Relaxed structures from a DFT study of Zn at the Σ3 (111)[1-10] symmetric tilt grain boundary in bcc Mo

They can include metastable forms and reference structures, such as a clean host or a free molecule. Learned potentials proposed many of the starting structures, and made any amorphous part.

A periodic cell (119 Mo and 1 Zn atoms), relaxed in r2SCAN with the first 20 atoms held:
120
Lattice="8.9117 0 0 4.4559 7.7178 0 0 0 27.8113" pbc="T T T"
Mo 3.343 1.931 0.007
Mo 7.799 1.931 0.007
Mo 5.571 5.79 0.007
Mo 10.027 5.79 0.007
Mo 1.059 0.777 1.217
Mo 5.514 0.777 1.217
Mo 3.287 4.636 1.217
Mo 7.742 4.636 1.217
Mo 5.517 3.34 1.918
Mo 9.973 3.34 1.918
Mo 7.745 7.199 1.918
Mo 12.201 7.199 1.918
Mo 5.622 3.091 25.906
Mo 10.078 3.091 25.906
Mo 7.85 6.95 25.906
Mo 12.306 6.95 25.906
Mo 1.17 0.511 26.603
Mo 5.626 0.511 26.603
Mo 3.398 4.37 26.603
Mo 7.854 4.37 26.603
Mo 3.286 2.063 2.858
Mo 7.742 2.063 2.858
Mo 5.514 5.922 2.859
Mo 9.97 5.922 2.858
Mo 1.063 0.769 3.791
Mo 5.519 0.769 3.791
Mo 3.29 4.629 3.792
Mo 7.747 4.629 3.792
Mo 5.516 3.348 4.68
Mo 9.972 3.349 4.679
Mo 7.744 7.207 4.68
Mo 12.199 7.207 4.68
Mo 3.288 2.058 5.583
Mo 7.744 2.058 5.583
Mo 5.516 5.918 5.583
Mo 9.972 5.917 5.585
Mo 1.061 0.773 6.503
Mo 5.517 0.773 6.503
Mo 3.29 4.63 6.503
Mo 7.745 4.63 6.503
Mo 5.518 3.345 7.411
Mo 9.974 3.342 7.412
Mo 7.744 7.205 7.411
Mo 12.204 7.206 7.412
Mo 3.291 2.06 8.329
Mo 7.746 2.06 8.328
Mo 5.518 5.918 8.328
Mo 9.975 5.919 8.326
Mo 1.063 0.771 9.247
Mo 5.518 0.769 9.238
Mo 3.29 4.631 9.239
Mo 7.748 4.631 9.238
Mo 5.522 3.335 10.118
Mo 9.977 3.342 10.121
Mo 7.755 7.192 10.121
Mo 12.2 7.193 10.123
Mo 3.295 2.058 11.063
Mo 7.745 2.059 11.062
Mo 5.52 5.916 11.061
Mo 9.977 5.917 11.078
Mo 1.067 0.765 11.973
Mo 5.524 0.765 11.999
Mo 3.298 4.618 11.99
Mo 7.75 4.618 11.992
Mo 5.521 3.346 12.678
Mo 9.978 3.326 12.691
Mo 7.748 7.195 12.682
Mo 12.212 7.197 12.687
Mo 10.031 5.782 13.931
Mo 3.323 1.917 13.96
Mo 7.811 1.922 13.954
Mo 5.571 5.818 13.958
Mo 5.619 3.086 15.097
Mo 10.071 3.132 15.116
Mo 7.89 6.931 15.107
Mo 12.264 6.938 15.112
Zn 1.167 0.519 15.753
Mo 5.617 0.524 15.866
Mo 3.386 4.39 15.854
Mo 7.848 4.389 15.857
Mo 3.412 1.812 16.762
Mo 7.831 1.814 16.762
Mo 5.623 5.644 16.762
Mo 10.081 5.657 16.764
Mo 5.621 3.097 17.713
Mo 10.077 3.057 17.689
Mo 7.821 6.968 17.697
Mo 12.335 6.97 17.694
Mo 1.17 0.514 18.621
Mo 5.624 0.51 18.588
Mo 3.393 4.376 18.588
Mo 7.857 4.377 18.589
Mo 3.404 1.807 19.495
Mo 7.845 1.806 19.495
Mo 5.624 5.652 19.497
Mo 10.082 5.659 19.471
Mo 5.625 3.087 20.409
Mo 10.081 3.091 20.414
Mo 7.858 6.942 20.415
Mo 12.304 6.943 20.414
Mo 1.17 0.511 21.305
Mo 5.625 0.507 21.317
Mo 3.393 4.374 21.318
Mo 7.858 4.374 21.318
Mo 3.4 1.796 22.235
Mo 7.853 1.795 22.235
Mo 5.626 5.654 22.236
Mo 10.082 5.654 22.24
Mo 5.626 3.082 23.141
Mo 10.082 3.076 23.139
Mo 7.851 6.943 23.14
Mo 12.315 6.943 23.139
Mo 1.169 0.517 24.036
Mo 5.624 0.517 24.032
Mo 3.396 4.376 24.032
Mo 7.853 4.375 24.032
Mo 3.4 1.794 24.964
Mo 7.854 1.794 24.964
Mo 5.627 5.651 24.964
Mo 10.083 5.652 24.959

A slab (120 Mo and 1 Zn atoms), relaxed in r2SCAN with the first 20 atoms held:
121
Lattice="8.9117 0 0 4.4559 7.7178 0 0 0 39.11" pbc="T T F"
Mo 5.629 3.098 18.113
Mo 10.085 3.098 18.113
Mo 7.857 6.957 18.113
Mo 12.313 6.957 18.113
Mo 1.177 0.522 18.783
Mo 5.633 0.522 18.783
Mo 3.405 4.381 18.783
Mo 7.861 4.381 18.783
Mo 3.335 1.945 20.019
Mo 7.791 1.945 20.019
Mo 5.563 5.804 20.019
Mo 10.019 5.804 20.019
Mo 1.04 0.786 21.205
Mo 5.496 0.786 21.205
Mo 3.268 4.644 21.205
Mo 7.724 4.644 21.205
Mo 5.498 3.351 21.928
Mo 9.954 3.351 21.928
Mo 7.726 7.21 21.928
Mo 12.182 7.21 21.928
Mo 3.405 1.798 6.503
Mo 7.86 1.798 6.503
Mo 5.632 5.657 6.503
Mo 10.088 5.657 6.503
Mo 5.633 3.088 7.223
Mo 10.088 3.088 7.223
Mo 7.861 6.947 7.223
Mo 12.316 6.947 7.223
Mo 1.177 0.514 7.933
Mo 5.633 0.514 7.933
Mo 3.405 4.373 7.933
Mo 7.861 4.373 7.933
Mo 3.405 1.802 8.954
Mo 7.861 1.802 8.954
Mo 5.633 5.661 8.954
Mo 10.089 5.661 8.954
Mo 5.633 3.088 9.842
Mo 10.089 3.088 9.842
Mo 7.861 6.947 9.842
Mo 12.317 6.947 9.842
Mo 1.177 0.517 10.789
Mo 5.633 0.517 10.789
Mo 3.405 4.376 10.789
Mo 7.861 4.376 10.789
Mo 3.405 1.804 11.691
Mo 7.861 1.804 11.691
Mo 5.633 5.663 11.691
Mo 10.089 5.663 11.691
Mo 5.634 3.088 12.615
Mo 10.089 3.088 12.615
Mo 7.862 6.947 12.615
Mo 12.317 6.947 12.615
Mo 1.178 0.515 13.51
Mo 5.634 0.515 13.51
Mo 3.406 4.374 13.51
Mo 7.862 4.374 13.51
Mo 3.406 1.8 14.421
Mo 7.862 1.8 14.42
Mo 5.634 5.659 14.42
Mo 10.09 5.659 14.42
Mo 5.635 3.089 15.32
Mo 10.091 3.089 15.32
Mo 7.863 6.948 15.32
Mo 12.319 6.948 15.32
Mo 1.176 0.524 16.221
Mo 5.631 0.524 16.221
Mo 3.404 4.383 16.221
Mo 7.859 4.383 16.22
Mo 3.407 1.802 17.153
Mo 7.863 1.802 17.153
Mo 5.635 5.66 17.153
Mo 10.09 5.66 17.153
Mo 3.266 2.073 22.868
Mo 7.722 2.073 22.867
Mo 5.494 5.932 22.868
Mo 9.95 5.932 22.868
Mo 1.039 0.779 23.794
Mo 5.5 0.779 23.794
Mo 3.27 4.644 23.795
Mo 7.725 4.641 23.797
Mo 5.494 3.359 24.686
Mo 9.949 3.359 24.686
Mo 7.721 7.217 24.687
Mo 12.177 7.219 24.692
Mo 3.266 2.07 25.577
Mo 7.722 2.072 25.585
Mo 5.495 5.927 25.585
Mo 9.948 5.927 25.585
Mo 1.04 0.784 26.505
Mo 5.493 0.784 26.505
Mo 3.267 4.641 26.504
Mo 7.723 4.642 26.494
Mo 5.493 3.356 27.412
Mo 9.953 3.356 27.412
Mo 7.723 7.217 27.412
Mo 12.179 7.216 27.405
Mo 3.266 2.071 28.321
Mo 7.722 2.069 28.33
Mo 5.491 5.932 28.331
Mo 9.953 5.932 28.331
Mo 1.02 0.771 29.243
Mo 5.513 0.771 29.243
Mo 7.722 4.642 29.249
Mo 3.266 4.662 29.243
Mo 5.496 3.356 30.158
Mo 9.949 3.356 30.158
Mo 7.722 7.212 30.159
Mo 12.178 7.214 30.189
Mo 3.267 2.066 30.996
Mo 7.723 2.053 31.152
Mo 5.484 5.931 31.155
Mo 9.962 5.931 31.155
Mo 1.064 0.797 31.923
Mo 5.469 0.797 31.922
Mo 3.267 4.613 31.923
Mo 7.722 4.641 31.871
Mo 5.528 3.37 32.638
Mo 9.917 3.371 32.638
Mo 7.723 7.172 32.636
Mo 12.178 7.211 32.651
Zn 3.266 2.069 33.576

A slab (119 Mo and 1 Zn atoms), relaxed in r2SCAN with the first 20 atoms held:
120
Lattice="8.9117 0 0 4.4559 7.7178 0 0 0 39.11" pbc="T T F"
Mo 5.629 3.098 18.113
Mo 10.085 3.098 18.113
Mo 7.857 6.957 18.113
Mo 12.313 6.957 18.113
Mo 1.177 0.522 18.783
Mo 5.633 0.522 18.783
Mo 3.405 4.381 18.783
Mo 7.861 4.381 18.783
Mo 3.335 1.945 20.019
Mo 7.791 1.945 20.019
Mo 5.563 5.804 20.019
Mo 10.019 5.804 20.019
Mo 1.04 0.786 21.205
Mo 5.496 0.786 21.205
Mo 3.268 4.644 21.205
Mo 7.724 4.644 21.205
Mo 5.498 3.351 21.928
Mo 9.954 3.351 21.928
Mo 7.726 7.21 21.928
Mo 12.182 7.21 21.928
Mo 3.405 1.801 6.502
Mo 7.861 1.801 6.502
Mo 5.633 5.66 6.502
Mo 10.089 5.66 6.502
Mo 5.633 3.092 7.222
Mo 10.089 3.092 7.222
Mo 7.861 6.951 7.222
Mo 12.317 6.951 7.222
Mo 1.178 0.518 7.932
Mo 5.634 0.518 7.932
Mo 3.406 4.377 7.932
Mo 7.861 4.377 7.932
Mo 3.406 1.806 8.953
Mo 7.862 1.806 8.953
Mo 5.634 5.664 8.953
Mo 10.09 5.664 8.953
Mo 5.634 3.091 9.841
Mo 10.09 3.091 9.841
Mo 7.862 6.95 9.841
Mo 12.318 6.95 9.841
Mo 1.178 0.52 10.788
Mo 5.634 0.52 10.789
Mo 3.406 4.379 10.789
Mo 7.862 4.379 10.789
Mo 3.405 1.807 11.691
Mo 7.862 1.807 11.691
Mo 5.634 5.666 11.691
Mo 10.09 5.666 11.69
Mo 5.634 3.09 12.614
Mo 10.09 3.09 12.614
Mo 7.862 6.949 12.614
Mo 12.318 6.949 12.615
Mo 1.179 0.517 13.51
Mo 5.635 0.517 13.509
Mo 3.406 4.376 13.509
Mo 7.862 4.376 13.509
Mo 3.407 1.802 14.419
Mo 7.862 1.802 14.419
Mo 5.635 5.66 14.419
Mo 10.091 5.661 14.42
Mo 5.635 3.09 15.32
Mo 10.091 3.09 15.32
Mo 7.863 6.949 15.32
Mo 12.319 6.949 15.32
Mo 1.176 0.524 16.219
Mo 5.632 0.525 16.221
Mo 3.404 4.384 16.221
Mo 7.86 4.384 16.221
Mo 3.407 1.801 17.154
Mo 7.863 1.802 17.154
Mo 5.635 5.661 17.154
Mo 10.091 5.661 17.153
Mo 3.263 2.072 22.859
Mo 7.724 2.072 22.859
Mo 5.493 5.936 22.86
Mo 9.95 5.933 22.862
Mo 1.041 0.782 23.801
Mo 5.498 0.78 23.797
Mo 3.268 4.642 23.796
Mo 7.727 4.642 23.796
Mo 5.494 3.359 24.667
Mo 9.95 3.357 24.68
Mo 7.72 7.219 24.68
Mo 12.179 7.219 24.68
Mo 3.275 2.077 25.588
Mo 7.713 2.077 25.588
Mo 5.494 5.921 25.588
Mo 9.95 5.93 25.586
Mo 1.039 0.784 26.493
Mo 5.495 0.785 26.495
Mo 3.267 4.643 26.495
Mo 7.722 4.643 26.495
Mo 5.495 3.358 27.43
Mo 9.951 3.354 27.406
Mo 7.72 7.219 27.406
Mo 12.181 7.219 27.405
Mo 3.26 2.067 28.319
Mo 7.73 2.067 28.32
Mo 5.495 5.939 28.319
Mo 9.95 5.931 28.331
Mo 1.039 0.784 29.267
Mo 5.495 0.776 29.257
Mo 3.259 4.647 29.254
Mo 7.73 4.647 29.254
Mo 5.495 3.357 30.09
Mo 9.951 3.333 30.16
Mo 7.7 7.227 30.159
Mo 12.201 7.228 30.159
Mo 3.303 2.088 31.135
Mo 7.687 2.089 31.135
Mo 5.495 5.887 31.14
Mo 9.951 5.929 31.066
Mo 5.495 0.727 31.859
Mo 1.039 0.788 31.883
Mo 3.217 4.669 31.856
Mo 7.773 4.669 31.857
Mo 9.951 3.33 32.617
Mo 7.701 7.224 32.614
Mo 12.201 7.224 32.614
Zn 5.495 3.359 32.692

A slab (119 Mo and 1 Zn atoms), relaxed in r2SCAN with the first 20 atoms held:
120
Lattice="8.9117 0 0 4.4559 7.7178 0 0 0 39.11" pbc="T T F"
Mo 5.629 3.098 18.113
Mo 10.085 3.098 18.113
Mo 7.857 6.957 18.113
Mo 12.313 6.957 18.113
Mo 1.177 0.522 18.783
Mo 5.633 0.522 18.783
Mo 3.405 4.381 18.783
Mo 7.861 4.381 18.783
Mo 3.335 1.945 20.019
Mo 7.791 1.945 20.019
Mo 5.563 5.804 20.019
Mo 10.019 5.804 20.019
Mo 1.04 0.786 21.205
Mo 5.496 0.786 21.205
Mo 3.268 4.644 21.205
Mo 7.724 4.644 21.205
Mo 5.498 3.351 21.928
Mo 9.954 3.351 21.928
Mo 7.726 7.21 21.928
Mo 12.182 7.21 21.928
Zn 3.407 4.382 5.536
Mo 3.407 1.773 6.475
Mo 7.863 1.809 6.462
Mo 5.665 5.686 6.474
Mo 10.06 5.686 6.474
Mo 5.608 3.113 7.187
Mo 10.118 3.113 7.187
Mo 12.319 6.926 7.188
Mo 7.863 6.955 7.234
Mo 1.168 0.529 7.945
Mo 5.646 0.529 7.945
Mo 7.863 4.368 7.947
Mo 3.407 4.382 8.117
Mo 7.863 1.81 8.922
Mo 3.407 1.807 8.951
Mo 5.637 5.67 8.952
Mo 10.089 5.67 8.952
Mo 5.654 3.084 9.867
Mo 10.072 3.084 9.867
Mo 7.863 6.955 9.856
Mo 12.319 6.977 9.867
Mo 1.177 0.525 10.785
Mo 5.637 0.525 10.785
Mo 3.407 4.383 10.793
Mo 7.863 4.381 10.785
Mo 3.407 1.811 11.695
Mo 7.863 1.81 11.701
Mo 5.634 5.668 11.694
Mo 10.092 5.668 11.694
Mo 5.635 3.093 12.607
Mo 10.092 3.093 12.607
Mo 7.863 6.952 12.618
Mo 12.319 6.951 12.608
Mo 1.18 0.518 13.517
Mo 5.634 0.518 13.517
Mo 3.407 4.378 13.524
Mo 7.863 4.379 13.517
Mo 3.408 1.803 14.422
Mo 7.863 1.804 14.421
Mo 5.635 5.662 14.423
Mo 10.091 5.662 14.423
Mo 5.637 3.09 15.331
Mo 10.09 3.089 15.332
Mo 7.864 6.95 15.328
Mo 12.319 6.953 15.332
Mo 1.177 0.525 16.221
Mo 5.631 0.525 16.222
Mo 3.405 4.384 16.221
Mo 7.86 4.385 16.222
Mo 3.407 1.802 17.16
Mo 7.863 1.803 17.164
Mo 5.636 5.661 17.159
Mo 10.091 5.661 17.158
Mo 3.264 2.073 22.866
Mo 7.723 2.073 22.866
Mo 5.494 5.935 22.867
Mo 9.949 5.933 22.87
Mo 1.041 0.782 23.799
Mo 5.497 0.779 23.795
Mo 3.268 4.642 23.795
Mo 7.727 4.642 23.795
Mo 5.493 3.359 24.674
Mo 9.949 3.357 24.684
Mo 7.719 7.22 24.684
Mo 12.179 7.22 24.684
Mo 3.276 2.077 25.585
Mo 7.71 2.077 25.585
Mo 5.494 5.918 25.586
Mo 9.949 5.93 25.586
Mo 1.038 0.785 26.504
Mo 5.494 0.785 26.496
Mo 3.266 4.644 26.496
Mo 7.722 4.644 26.496
Mo 5.494 3.358 27.446
Mo 9.95 3.36 27.399
Mo 7.723 7.217 27.399
Mo 12.178 7.217 27.399
Mo 3.28 2.082 28.336
Mo 7.708 2.081 28.336
Mo 5.494 5.916 28.335
Mo 9.95 5.932 28.333
Mo 1.038 0.786 29.228
Mo 5.494 0.776 29.262
Mo 3.256 4.65 29.261
Mo 7.731 4.649 29.261
Mo 9.95 3.329 30.154
Mo 7.696 7.232 30.153
Mo 12.203 7.232 30.153
Mo 5.494 3.358 30.289
Mo 3.285 2.08 31.065
Mo 7.703 2.081 31.065
Mo 5.495 5.914 31.067
Mo 9.95 5.932 31.075
Mo 5.494 0.725 31.835
Mo 3.212 4.674 31.832
Mo 7.775 4.674 31.832
Mo 1.038 0.789 31.867
Mo 9.95 3.304 32.605
Mo 7.677 7.24 32.604
Mo 12.223 7.24 32.604
